Relaxed point defects in In6Se7 (P21/m)

Each is one defect in a periodic cell, named by the atoms that it adds and removes. Nearby atoms may have rearranged, and its site needn't be the most stable one. Unless it was free, the lattice is the bulk crystal's, which may come from another functional.

One interstitial In atom (In37Se42, charge -3), relaxed in r2SCAN+rVV10:
79
Lattice="9.4653 0 0.0064 0 12.194 0 -3.3267 0 17.3893" pbc="T T T"
Se 1.55 3.046 0.586
In 6.259 3.04 0.627
Se 1.557 6.719 0.561
In 6.227 7.043 0.602
In 6.23 11.244 0.598
Se 1.571 11.57 0.561
Se 4.707 1.046 1.641
In 2.313 9.142 1.56
Se 4.726 5.031 1.652
In -0.137 1.041 1.812
In -0.13 5.013 1.8
In 8.972 9.13 1.78
Se 4.963 9.13 2.008
Se 7.912 3.029 2.893
Se 7.866 7.001 2.95
Se 7.848 11.248 2.953
Se 1.698 1.009 3.942
Se 1.719 5.003 3.934
In 4.307 3.015 4.004
In 4.463 6.995 4.114
In 4.478 11.271 4.137
Se 2.011 9.095 4.31
In 0.586 11.175 5.244
In 0.623 3.016 5.318
In 0.6 7.017 5.26
Se 6.183 1.055 5.687
Se 6.163 5.073 5.679
Se 6.15 9.154 5.679
In 7.657 7.128 6.719
In 7.661 11.198 6.735
In 7.684 3.077 6.761
Se 2.854 3.056 7.077
Se 2.87 7.076 7.104
Se 2.874 11.221 7.085
In 4.577 1.034 7.911
In 4.579 5.085 7.917
In 4.57 9.156 7.894
Se -0.115 1.008 8.52
Se -0.119 5.064 8.535
Se -0.065 9.134 8.469
Se 6.192 7.126 8.94
Se 6.186 11.191 8.944
Se 6.166 3.063 8.952
In 1.543 3.037 9.496
In 1.552 7.095 9.501
In 1.554 11.175 9.486
Se 3.252 1.019 10.344
Se 3.259 9.14 10.332
Se 3.253 5.063 10.353
In -1.486 9.137 10.697
In -1.471 0.998 10.802
In -1.478 5.082 10.81
Se 0.022 3.041 11.786
Se 0.017 7.129 11.778
Se 0.03 11.154 11.769
In 5.492 1.075 12.003
In 5.494 5.082 12.021
In 5.532 9.175 12.013
In 1.884 1.046 13.346
In 1.855 5.107 13.331
In 1.981 9.183 13.272
Se 4.471 3.079 13.435
Se 4.453 7.133 13.36
Se 4.455 11.225 13.358
Se -1.949 9.177 14.401
Se -1.804 1.056 14.508
Se -1.798 5.11 14.504
In 6.249 3.079 15.605
In 6.155 7.106 15.58
In 6.161 11.232 15.579
Se 1.433 11.276 15.639
Se 1.393 3.07 15.682
Se 1.438 7.022 15.659
In -0.085 9.147 16.269
In -0.129 1.081 16.684
In -0.139 5.025 16.707
Se 4.449 9.12 16.726
Se 4.547 1.035 16.803
Se 4.526 5.032 16.797

One interstitial In atom (In37Se42, charge +2, atomic moments summing to 0.6 μB), loosely relaxed in r2SCAN+rVV10:
79
Lattice="9.4653 0 0.0064 0 12.194 0 -3.3267 0 17.3893" pbc="T T T"
Se 1.446 3.033 0.526
In 6.262 3.132 0.518
In 6.272 7.035 0.509
Se 1.442 7.136 0.498
In 6.22 11.18 0.462
Se 1.408 11.189 0.649
Se 4.662 1.043 1.541
Se 4.648 9.118 1.524
Se 4.662 5.084 1.623
In -0.252 1.083 1.776
In -0.247 9.065 1.784
In -0.237 5.073 1.865
In 3.12 11.169 2.718
Se 7.704 11.172 2.742
Se 7.711 3.044 2.802
Se 7.714 7.111 2.805
Se 1.466 0.987 3.916
Se 1.614 5.078 3.854
Se 1.473 9.159 3.919
In 4.441 3.05 4.003
In 4.435 7.122 4.007
In 5.427 11.186 4.291
In 0.693 3.106 5.399
In 0.695 7.036 5.41
In 0.639 11.173 5.485
Se 6.122 5.101 5.641
Se 6.216 1.038 5.774
Se 6.216 9.134 5.781
In 7.722 3.192 6.775
In 7.724 7.008 6.784
In 7.751 11.189 6.966
Se 2.819 3.051 7.089
Se 2.82 7.124 7.093
Se 2.842 11.185 7.085
In 4.569 5.089 7.897
In 4.549 1.026 7.958
In 4.548 9.158 7.963
Se -0.165 1.007 8.599
Se -0.172 5.066 8.594
Se -0.166 9.137 8.596
Se 6.153 3.062 8.892
Se 6.15 7.122 8.898
Se 6.103 11.192 9
In 1.513 3.04 9.535
In 1.509 7.106 9.535
In 1.493 11.175 9.52
Se 3.232 5.076 10.323
Se 3.219 1.021 10.353
Se 3.215 9.13 10.355
In -1.496 1.016 10.906
In -1.522 5.075 10.896
In -1.493 9.134 10.905
Se 0.018 3.053 11.821
Se 0.014 7.093 11.821
Se 0.022 11.174 11.826
In 5.418 1.051 11.983
In 5.4 5.082 11.993
In 5.416 9.131 11.973
In 1.824 1.012 13.385
In 1.822 5.077 13.372
In 1.825 9.146 13.383
Se 4.471 11.189 13.408
Se 4.506 3.066 13.496
Se 4.516 7.117 13.493
Se -1.703 0.985 14.566
Se -1.65 5.072 14.588
Se -1.7 9.182 14.559
In 6.32 3.044 15.512
In 6.332 7.117 15.488
In 6.187 11.182 15.486
Se 1.413 3.074 15.717
Se 1.42 7.076 15.693
Se 1.329 11.178 15.702
In -0.146 1.084 16.711
In -0.132 9.06 16.685
Se 4.561 0.996 16.811
In -0.13 5.08 16.79
Se 4.658 5.075 16.846
Se 4.57 9.177 16.818

One interstitial In atom (In37Se42, charge -2, atomic moments summing to 0.6 μB), relaxed in r2SCAN+rVV10:
79
Lattice="9.4653 0 0.0064 0 12.194 0 -3.3267 0 17.3893" pbc="T T T"
Se 1.539 6.7 0.542
Se 1.512 3.046 0.566
In 6.238 3.046 0.616
In 6.208 7.04 0.611
In 6.203 11.255 0.603
Se 1.548 11.586 0.553
In 2.278 9.139 1.533
Se 4.69 1.057 1.627
Se 4.707 5.032 1.642
In -0.173 1.047 1.806
In -0.164 5.019 1.791
In 8.956 9.14 1.781
Se 4.939 9.135 1.987
Se 7.849 3.038 2.844
Se 7.806 7.01 2.905
Se 7.783 11.253 2.902
Se 1.664 5.013 3.941
Se 1.638 1.022 3.956
In 4.32 3.026 4.013
In 4.465 7.01 4.112
In 4.47 11.277 4.125
Se 1.986 9.108 4.309
In 0.643 7.031 5.32
In 0.642 11.186 5.328
In 0.67 3.03 5.396
Se 6.176 1.052 5.672
Se 6.154 5.075 5.664
Se 6.138 9.155 5.665
In 7.679 3.074 6.718
In 7.656 7.126 6.683
In 7.658 11.191 6.694
Se 2.875 3.055 7.094
Se 2.881 7.074 7.118
Se 2.889 11.225 7.103
In 4.604 1.03 7.925
In 4.6 5.091 7.929
In 4.583 9.153 7.899
Se -0.093 1.003 8.524
Se -0.097 5.066 8.54
Se -0.049 9.131 8.481
Se 6.205 3.065 8.925
Se 6.227 7.129 8.915
Se 6.223 11.188 8.918
In 1.551 3.037 9.512
In 1.558 7.094 9.517
In 1.561 11.175 9.504
Se 3.276 9.138 10.34
Se 3.271 1.019 10.355
Se 3.27 5.061 10.361
In -1.479 9.137 10.702
In -1.471 0.996 10.788
In -1.474 5.081 10.8
Se 0.02 3.037 11.788
Se 0.018 7.125 11.783
Se 0.029 11.155 11.774
In 5.507 1.061 12.027
In 5.506 5.076 12.038
In 5.542 9.165 12.028
In 1.889 1.049 13.333
In 1.859 5.106 13.32
In 1.982 9.182 13.262
Se 4.471 7.124 13.392
Se 4.469 11.214 13.391
Se 4.477 3.07 13.457
Se -1.943 9.165 14.411
Se -1.8 1.039 14.505
Se -1.792 5.092 14.501
In 6.255 3.07 15.593
In 6.18 7.097 15.58
In 6.18 11.224 15.584
Se 1.404 3.065 15.688
Se 1.457 7.018 15.677
Se 1.45 11.272 15.658
In -0.068 9.145 16.274
In -0.134 1.081 16.682
In -0.139 5.019 16.702
Se 4.453 9.125 16.719
Se 4.529 1.022 16.789
Se 4.515 5.044 16.78

One interstitial Se atom (In36Se43, charge +2), relaxed in r2SCAN+rVV10:
79
Lattice="9.4653 0 0.0064 0 12.194 0 -3.3267 0 17.3893" pbc="T T T"
Se 1.33 3.096 0.372
Se 1.468 7.074 0.41
In 6.378 10.995 0.445
Se 1.421 11.203 0.439
In 6.304 3.088 0.533
In 6.28 6.989 0.509
Se 4.65 5.055 1.597
Se 4.697 8.849 1.628
Se 4.163 1.796 1.742
In -0.123 1.118 1.774
In -0.231 5.013 1.824
In -0.068 8.924 1.761
Se 4.279 11.637 2.13
Se 8 11.086 2.715
Se 7.752 3.005 2.82
Se 7.806 7.058 2.8
Se 1.615 5.026 3.838
Se 1.688 9.105 3.823
Se 1.565 0.992 3.888
In 4.333 7.092 3.994
In 5.809 11.181 4.142
In 4.345 3.189 4.305
In 0.645 3.01 5.308
In 0.7 7.109 5.261
In 0.646 11.109 5.269
Se 6.173 5.128 5.607
Se 6.139 1.03 5.698
Se 6.092 9.134 5.684
In 7.746 3.226 6.732
In 7.807 7.012 6.753
In 7.831 11.178 6.942
Se 2.795 3.041 7.051
Se 2.794 7.116 7.052
Se 2.776 11.173 7.066
In 4.507 0.978 7.915
In 4.578 5.107 7.851
In 4.485 9.186 7.914
Se -0.18 0.986 8.531
Se -0.209 5.071 8.539
Se -0.198 9.14 8.558
Se 6.138 3.027 8.804
Se 6.143 7.165 8.803
Se 6.105 11.179 8.932
In 1.517 3.032 9.495
In 1.518 7.103 9.481
In 1.481 11.171 9.494
Se 3.212 0.999 10.334
Se 3.242 5.073 10.272
Se 3.199 9.137 10.343
In -1.544 1.008 10.82
In -1.532 5.071 10.854
In -1.536 9.128 10.867
Se 0.001 3.038 11.739
Se 0.014 7.093 11.746
Se -0.02 11.177 11.771
In 5.385 5.087 11.942
In 5.404 1.002 11.977
In 5.389 9.134 11.974
In 1.778 0.986 13.383
Se 4.47 3.056 13.439
In 1.803 5.09 13.379
In 1.733 9.151 13.406
Se 4.513 7.099 13.477
Se 4.505 11.171 13.487
Se -1.712 1.027 14.49
Se -1.594 5.065 14.478
Se -1.604 9.139 14.524
In 6.298 3.103 15.377
In 6.396 7.085 15.397
In 6.341 11.14 15.453
Se 1.442 3.05 15.688
Se 1.418 7.109 15.68
Se 1.349 11.191 15.801
In -0.176 1.076 16.665
In -0.07 5.065 16.711
Se 4.604 5.084 16.817
In -0.128 9.085 16.798
Se 4.645 9.073 16.825
Se 4.483 0.97 16.934

One interstitial Se atom (In36Se43, charge +4), relaxed in r2SCAN+rVV10:
79
Lattice="9.4653 0 0.0064 0 12.194 0 -3.3267 0 17.3893" pbc="T T T"
In 6.425 7.04 0.359
In 6.43 3.078 0.545
Se 1.481 7.161 0.506
In 6.286 11.179 0.54
Se 1.538 3.036 0.569
Se 1.525 11.198 0.575
Se 4.736 9.036 1.345
Se 4.782 1.091 1.559
Se 4.825 5.114 1.696
In -0.217 0.981 1.9
In -0.072 4.951 1.885
In -0.189 9.28 1.855
Se 7.92 7.062 2.71
In 3.323 11.162 2.819
Se 7.718 11.189 2.797
Se 7.81 3.03 2.865
In 5.477 6.567 3.777
Se 1.706 5.078 3.935
Se 1.549 1.003 4.007
In 4.331 2.855 4.042
Se 1.471 9.162 3.967
Se 5.135 9.101 4.143
In 0.78 7.052 5.446
In 0.721 3.139 5.453
Se 6.082 0.905 5.644
In 0.729 11.161 5.563
Se 6.145 5.078 5.778
Se 6.339 9.089 6.178
In 7.68 2.815 6.621
In 7.738 11.349 6.83
In 7.898 6.888 6.954
Se 2.866 3.069 7.129
Se 2.919 7.147 7.158
Se 2.891 11.154 7.198
In 4.62 1.028 7.943
In 4.55 5.116 8.045
In 4.564 9.151 8.179
Se -0.074 5.036 8.616
Se -0.111 1.089 8.705
Se -0.084 9.1 8.693
Se 6.242 3.102 8.814
Se 6.267 7.056 9.045
Se 6.276 11.248 9.042
In 1.571 7.06 9.537
In 1.641 3.055 9.593
In 1.54 11.191 9.569
Se 3.308 1.018 10.378
Se 3.28 5.081 10.441
Se 3.247 9.129 10.496
In -1.599 5.083 10.785
In -1.539 0.926 10.923
In -1.484 9.198 10.927
Se 0.082 7.027 11.83
Se 0.102 3.124 11.865
Se 0.095 11.199 11.874
In 5.412 1.103 12.086
In 5.437 5.048 12.132
In 5.461 9.116 12.067
In 1.859 1.079 13.441
In 1.875 9.132 13.42
Se 4.546 11.193 13.486
Se 4.491 3.065 13.611
Se 4.545 7.114 13.556
In 0.827 5.065 13.664
Se -1.622 9.198 14.503
Se -1.584 1.03 14.59
Se -1.731 5.073 14.655
In 6.344 7.244 15.524
In 6.323 11.217 15.496
In 6.324 2.944 15.587
Se 1.405 6.972 15.628
Se 1.484 11.216 15.708
Se 1.39 3.212 15.813
In -0.128 9.151 16.634
In -0.054 1.038 16.752
Se 4.693 9.171 16.841
Se 4.679 1 16.865
Se 4.744 5.024 16.882
In -0.253 5.139 16.985

One interstitial Se atom (In36Se43, charge -2), loosely relaxed in r2SCAN+rVV10:
79
Lattice="9.4653 0 0.0064 0 12.194 0 -3.3267 0 17.3893" pbc="T T T"
Se 1.515 3.131 0.612
In 6.277 3.094 0.608
Se 1.319 7.225 0.597
Se 1.604 11.434 0.574
In 6.051 7.016 0.651
In 6.126 11.303 0.804
Se 4.712 1.137 1.727
Se 4.63 5.043 1.716
Se 4.764 9.151 1.713
In -0.179 1.061 1.797
In -0.197 5.114 1.785
In -0.224 9.071 2.172
Se 7.816 3.105 2.849
Se 7.669 7.077 2.826
Se 7.839 11.267 2.988
Se 1.633 1.045 3.997
Se 1.586 5.118 3.983
In 4.311 7.104 4.025
In 4.307 3.086 4.061
Se 1.615 9.156 4.073
In 4.288 11.219 4.065
In 0.711 3.07 5.428
In 0.72 7.089 5.542
In 0.686 11.26 5.466
Se 6.117 1.036 5.605
Se 6.118 5.093 5.593
Se 6.112 9.181 5.621
In 7.643 3.063 6.569
In 7.607 7.137 6.565
In 7.63 11.204 6.615
Se 2.895 3.056 7.076
Se 2.925 7.13 7.102
Se 2.916 11.193 7.084
In 4.64 1.026 7.904
In 4.656 5.077 7.907
In 4.66 9.178 7.948
Se -0.031 5.072 8.544
Se 0.01 9.131 8.516
Se -0.045 0.998 8.585
Se 6.28 3.045 8.842
Se 6.279 7.128 8.858
Se 6.275 11.206 8.882
In 1.578 3.038 9.508
In 1.604 7.105 9.544
In 1.587 11.157 9.528
Se 3.321 1 10.322
Se 3.313 5.039 10.295
Se 3.333 9.151 10.344
In -1.356 5.052 10.837
In -1.419 9.117 10.753
In -1.38 1.021 10.882
Se 0.14 3.045 11.83
Se 0.096 7.097 11.821
Se 0.082 11.148 11.822
In 5.557 4.97 11.904
In 5.516 1.017 11.958
In 5.581 9.156 12.058
Se 4.564 6.993 13.224
Se 4.52 3.026 13.393
In 1.939 1.01 13.521
In 1.984 5.153 13.53
In 1.847 9.183 13.515
Se 4.564 11.223 13.462
Se -1.638 1.205 14.531
Se -1.819 5.006 14.535
Se -1.769 9.091 14.473
In -2.9 11.297 15.324
In 6.244 7.034 15.488
In 6.146 3.063 15.654
Se 1.36 3.096 15.775
Se 1.11 7.03 15.779
Se 1.41 11.215 15.819
Se 3.919 8.403 16.048
Se 4.496 5.046 16.747
In -0.111 1.079 16.826
Se 4.502 1.204 16.801
In -0.282 5.021 16.815
In -0.25 9.207 16.889
Se 5.001 10.086 17.183

One interstitial Se atom (In36Se43, charge -4), loosely relaxed in r2SCAN+rVV10:
79
Lattice="9.4653 0 0.0064 0 12.194 0 -3.3267 0 17.3893" pbc="T T T"
Se 1.54 3.109 0.593
In 6.339 3.105 0.629
In 6.079 6.966 0.553
Se 1.69 11.417 0.603
In 6.1 11.351 0.618
Se 1.38 7.231 0.654
Se 4.661 5.033 1.739
Se 4.839 9.165 1.656
In -0.055 1.016 1.799
Se 4.796 1.118 1.753
In -0.132 5.122 1.836
In -0.184 9.018 2.243
Se 7.678 7.047 2.859
Se 7.986 3.043 2.952
Se 7.993 11.234 3.061
Se 1.703 5.135 3.938
Se 1.811 1.009 3.968
In 4.537 7.07 4.023
In 4.429 11.188 4.044
Se 1.721 9.132 4.075
In 4.481 3.047 4.174
In 0.537 3.04 5.107
In 0.538 11.26 5.214
In 0.744 7.063 5.49
Se 6.198 1.019 5.702
Se 6.205 5.065 5.688
Se 6.194 9.206 5.7
In 7.67 7.147 6.666
In 7.779 3.033 6.811
In 7.735 11.207 6.821
Se 2.861 3.051 7.02
Se 2.922 7.128 7.108
Se 2.899 11.184 7.058
In 4.556 1.028 7.881
In 4.598 5.036 7.904
In 4.617 9.207 7.952
Se -0.066 5.078 8.48
Se -0.052 9.135 8.467
Se -0.105 0.997 8.555
Se 6.196 3.027 8.945
Se 6.221 7.127 8.914
Se 6.218 11.198 8.993
In 1.57 3.048 9.455
In 1.607 7.142 9.545
In 1.594 11.13 9.5
Se 3.256 0.997 10.327
Se 3.259 5.049 10.301
Se 3.301 9.147 10.38
In -1.459 5.091 10.737
In -1.571 9.151 10.655
In -1.459 1.028 10.855
Se 0.067 3.08 11.743
Se 0.009 7.122 11.758
Se 0.021 11.146 11.765
In 5.524 4.98 11.944
In 5.468 0.989 11.987
In 5.626 9.152 12.292
Se 4.463 6.969 13.252
Se 4.465 3.019 13.355
In 1.747 9.206 13.409
In 1.805 1.097 13.468
In 1.813 5.176 13.466
Se 4.468 11.252 13.497
Se -1.603 1.219 14.495
Se -1.803 5.017 14.469
Se -1.938 9.182 14.561
In 6.414 11.465 15.506
In 6.162 3.084 15.576
In 6.24 6.993 15.551
Se 1.043 7.066 15.701
Se 1.346 11.234 15.721
Se 1.393 3.128 15.751
Se 3.91 8.42 15.96
In -0.105 1.138 16.826
Se 4.628 1.13 16.771
In -0.268 5.032 16.823
Se 4.571 5.048 16.79
In -0.25 9.209 16.887
Se 4.947 9.985 17.292

One interstitial Se atom (In36Se43, charge -1, atomic moments summing to 0.6 μB), relaxed in r2SCAN+rVV10:
79
Lattice="9.4653 0 0.0064 0 12.194 0 -3.3267 0 17.3893" pbc="T T T"
Se 1.492 3.132 0.623
In 6.263 3.102 0.627
Se 1.316 7.262 0.584
Se 1.625 11.446 0.55
In 6.049 7.011 0.653
In 6.117 11.305 0.817
Se 4.706 1.139 1.735
Se 4.597 5.053 1.7
Se 4.715 9.15 1.685
In -0.189 1.032 1.815
In -0.188 5.094 1.802
In -0.23 9.071 2.152
Se 7.822 3.087 2.844
Se 7.674 7.073 2.801
Se 7.826 11.254 2.988
Se 1.609 1.036 3.962
Se 1.579 5.127 3.963
Se 1.607 9.16 4.047
In 4.292 3.077 4.083
In 4.292 7.105 4.051
In 4.278 11.224 4.091
In 0.703 3.07 5.408
In 0.716 7.098 5.531
In 0.692 11.252 5.47
Se 6.119 1.034 5.599
Se 6.12 5.087 5.589
Se 6.117 9.173 5.602
In 7.644 3.06 6.582
In 7.608 7.134 6.566
In 7.625 11.197 6.6
Se 2.889 3.053 7.059
Se 2.912 7.127 7.095
Se 2.905 11.197 7.083
In 4.646 1.025 7.895
In 4.653 5.073 7.892
In 4.661 9.17 7.926
Se -0.057 1.003 8.588
Se -0.043 5.07 8.563
Se -0.021 9.13 8.558
Se 6.264 3.046 8.837
Se 6.268 7.124 8.847
Se 6.265 11.193 8.865
In 1.571 3.034 9.498
In 1.59 7.105 9.538
In 1.568 11.168 9.528
Se 3.319 0.997 10.31
Se 3.31 5.035 10.285
Se 3.317 9.16 10.327
In -1.403 9.128 10.82
In -1.382 1.026 10.893
In -1.358 5.051 10.858
Se 0.154 3.041 11.835
Se 0.104 7.089 11.834
Se 0.093 11.162 11.842
In 5.504 1.017 11.943
In 5.543 4.967 11.883
In 5.53 9.15 11.979
Se 4.594 7.004 13.226
Se 4.528 3.026 13.395
In 1.949 1.017 13.501
In 1.997 5.135 13.468
In 1.866 9.158 13.507
Se 4.602 11.201 13.451
Se -1.625 1.228 14.551
Se -1.799 5.031 14.576
Se -1.717 9.112 14.555
In -2.897 11.327 15.342
In 6.245 7.058 15.501
In 6.151 3.082 15.661
Se 1.396 3.089 15.776
Se 1.129 7.018 15.773
Se 1.418 11.199 15.843
Se 3.922 8.408 16.061
In -0.092 1.089 16.821
Se 4.541 1.214 16.837
In -0.258 4.998 16.803
Se 4.524 5.041 16.812
In -0.213 9.191 16.867
Se 4.996 10.101 17.178

In in place of one Se atom (In37Se41, charge +1), loosely relaxed in r2SCAN+rVV10:
78
Lattice="9.4653 0 0.0064 0 12.194 0 -3.3267 0 17.3893" pbc="T T T"
Se 1.553 3.032 0.53
Se 1.435 11.314 0.517
Se 1.466 7.098 0.575
In 6.233 7.129 0.621
In 6.168 3.214 0.752
In 6.128 10.954 0.78
Se 4.786 0.996 1.61
Se 4.674 5.137 1.743
Se 4.615 9.049 1.743
In -0.146 5.073 1.76
In 0.016 0.999 1.943
In -0.19 9.115 1.891
Se 7.88 2.997 2.745
Se 7.782 7.069 2.774
Se 7.833 11.206 2.794
Se 1.583 5.055 3.932
Se 1.577 9.14 3.945
In 4.211 3.03 4.042
In 4.27 11.174 4.038
Se 1.639 0.992 4.067
In 4.295 7.11 4.117
In 0.716 7.086 5.441
In 0.698 3.073 5.48
In 0.7 11.132 5.519
Se 6.087 1.037 5.576
Se 6.109 5.07 5.565
Se 6.089 9.15 5.586
In 7.608 7.11 6.523
In 7.574 11.196 6.535
In 7.602 3.046 6.568
Se 2.903 3.066 7.095
Se 2.904 7.126 7.087
Se 2.915 11.17 7.102
In 4.642 1.029 7.915
In 4.64 5.092 7.891
In 4.65 9.152 7.937
Se -0.018 0.996 8.547
Se -0.035 5.09 8.548
Se 0.009 9.128 8.487
Se 6.293 7.125 8.838
Se 6.262 3.068 8.851
Se 6.279 11.194 8.85
In 1.537 3.054 9.516
In 1.578 7.127 9.533
In 1.578 11.14 9.527
Se 3.294 1.017 10.35
Se 3.303 5.075 10.327
Se 3.349 9.138 10.381
In -1.508 9.102 10.641
In -1.478 1.012 10.742
In -1.465 5.11 10.771
Se -0.003 3.059 11.784
Se 0.034 7.129 11.784
Se -0.006 11.144 11.768
In 5.488 1.029 11.977
In 5.463 5.141 11.952
In 5.587 9.107 12.154
In 1.538 0.986 13.202
In 1.831 9.15 13.316
In 1.842 5.099 13.435
Se 4.597 3.059 13.47
Se 4.496 7.082 13.512
Se 4.528 11.235 13.506
Se -1.73 9.062 14.43
Se -1.672 1.023 14.612
Se -1.555 5.148 14.579
In 6.427 3.186 15.51
In 6.419 11.066 15.463
In 6.279 7.085 15.577
In 3.686 1.077 15.714
Se 1.479 3.019 15.785
Se 1.474 7.1 15.777
Se 1.503 11.236 15.774
Se 4.584 5.037 16.743
In -0.105 1.01 16.825
In -0.153 9.1 16.77
In -0.112 5.143 16.862
Se 4.655 9.252 16.89

In in place of one Se atom (In37Se41, charge +3), relaxed in r2SCAN+rVV10:
78
Lattice="9.4653 0 0.0064 0 12.194 0 -3.3267 0 17.3893" pbc="T T T"
Se 1.42 2.93 0.477
Se 1.467 7.11 0.524
Se 1.396 11.313 0.494
In 6.277 7.123 0.635
In 6.115 3.244 0.794
In 6.117 11.002 0.774
Se 4.763 1.014 1.643
Se 4.585 5.172 1.711
Se 4.579 9.077 1.696
In -0.205 5.067 1.874
In -0.181 9.151 1.87
In 0.03 1.016 1.965
Se 7.828 11.252 2.749
Se 7.823 2.963 2.76
Se 7.776 7.119 2.803
Se 1.562 5.07 3.919
Se 1.585 9.148 3.922
Se 1.642 1.011 4.054
In 4.221 3.03 4.107
In 4.238 11.205 4.101
In 4.268 7.114 4.156
In 0.69 7.117 5.44
In 0.681 3.085 5.498
In 0.684 11.135 5.496
Se 6.084 1.027 5.575
Se 6.113 5.082 5.566
Se 6.092 9.154 5.562
In 7.595 7.119 6.544
In 7.576 11.189 6.548
In 7.584 3.045 6.564
Se 2.889 3.065 7.093
Se 2.874 7.121 7.081
Se 2.886 11.176 7.098
In 4.644 1.022 7.908
In 4.643 5.091 7.892
In 4.637 9.152 7.891
Se -0.057 1.005 8.532
Se -0.067 5.078 8.556
Se -0.063 9.133 8.57
Se 6.254 7.126 8.842
Se 6.247 11.186 8.843
Se 6.245 3.06 8.851
In 1.52 3.043 9.494
In 1.54 7.103 9.512
In 1.527 11.171 9.499
Se 3.29 5.068 10.326
Se 3.295 9.141 10.329
Se 3.268 1.011 10.37
In -1.485 1.009 10.744
In -1.467 5.118 10.783
In -1.455 9.099 10.8
Se 0.019 3.039 11.791
Se 0.07 7.101 11.82
Se 0.034 11.187 11.801
In 5.476 1.013 11.942
In 5.457 5.131 11.922
In 5.464 9.084 11.921
In 1.584 1.019 13.129
In 1.859 9.152 13.348
In 1.855 5.045 13.364
Se 4.661 3.063 13.509
Se 4.571 7.109 13.497
Se 4.64 11.157 13.483
Se -1.588 1.01 14.589
Se -1.511 5.184 14.591
Se -1.542 9.073 14.598
In -2.935 3.174 15.415
In 6.477 11.074 15.442
In 3.634 1.005 15.568
In 6.285 7.122 15.573
Se 1.582 7.099 15.761
Se 1.471 11.159 15.832
Se 1.496 3.046 15.855
In -0.064 5.203 16.808
In -0.058 8.989 16.79
In -0.109 1.01 16.858
Se 4.655 5.027 16.89
Se 4.67 9.224 16.882

In in place of one Se atom (In37Se41, charge -1), relaxed in r2SCAN+rVV10:
78
Lattice="9.4653 0 0.0064 0 12.194 0 -3.3267 0 17.3893" pbc="T T T"
Se 1.564 3.187 0.477
Se 1.485 7.114 0.531
Se 1.563 11.029 0.461
In 6.26 3.076 0.618
In 6.262 11.142 0.626
In 6.235 7.104 0.68
Se 4.64 0.994 1.667
Se 4.695 5.055 1.7
Se 4.69 9.145 1.681
In -0.163 1.016 1.806
In -0.147 5.049 1.848
In -0.157 9.149 1.85
Se 7.768 3.055 2.812
Se 7.831 7.099 2.806
Se 7.8 11.161 2.826
In 2.033 0.954 3.556
Se 1.594 5.124 3.962
In 4.127 7.087 4.007
Se 1.58 9.039 3.969
In 4.282 3.083 4.148
In 4.288 11.061 4.077
In 0.745 2.854 5.28
In 0.806 11.26 5.331
In 0.661 7.065 5.482
Se 6.068 1.025 5.599
Se 5.959 5.052 5.561
Se 6.086 9.224 5.576
In 7.523 7.127 6.451
In 7.67 3.111 6.555
In 7.7 11.227 6.598
Se 2.886 3.078 7.136
Se 2.877 7.129 7.095
Se 2.922 11.193 7.13
In 4.641 1.07 7.921
In 4.597 5.065 7.946
In 4.632 9.198 7.923
Se -0.054 9.157 8.504
Se -0.063 1.01 8.554
Se -0.073 5.071 8.554
Se 6.256 7.135 8.782
Se 6.275 3.082 8.877
Se 6.277 11.211 8.874
In 1.536 3.066 9.531
In 1.532 7.12 9.505
In 1.541 11.177 9.522
Se 3.285 1.022 10.355
Se 3.276 5.104 10.383
Se 3.287 9.147 10.368
In -1.508 9.159 10.734
In -1.469 1.018 10.808
In -1.479 5.074 10.805
Se 0.027 3.05 11.819
Se 0.015 7.132 11.774
Se 0.011 11.162 11.799
In 5.47 1.032 11.992
In 5.473 5.105 12.023
In 5.477 9.137 12.03
In 1.848 1.015 13.41
In 1.773 5.11 13.427
In 1.789 9.142 13.389
Se 4.549 3.064 13.48
Se 4.523 7.122 13.506
Se 4.553 11.193 13.479
Se -1.648 5.109 14.528
Se -1.662 9.11 14.515
Se -1.683 1.019 14.623
In 6.318 3.103 15.548
In 6.33 7.111 15.548
In 6.319 11.123 15.546
Se 1.452 3.037 15.788
Se 1.453 7.105 15.82
Se 1.466 11.174 15.772
In -0.103 0.994 16.785
In -0.13 5.082 16.805
In -0.126 9.139 16.787
Se 4.644 1.018 16.873
Se 4.634 5.077 16.857
Se 4.628 9.135 16.859
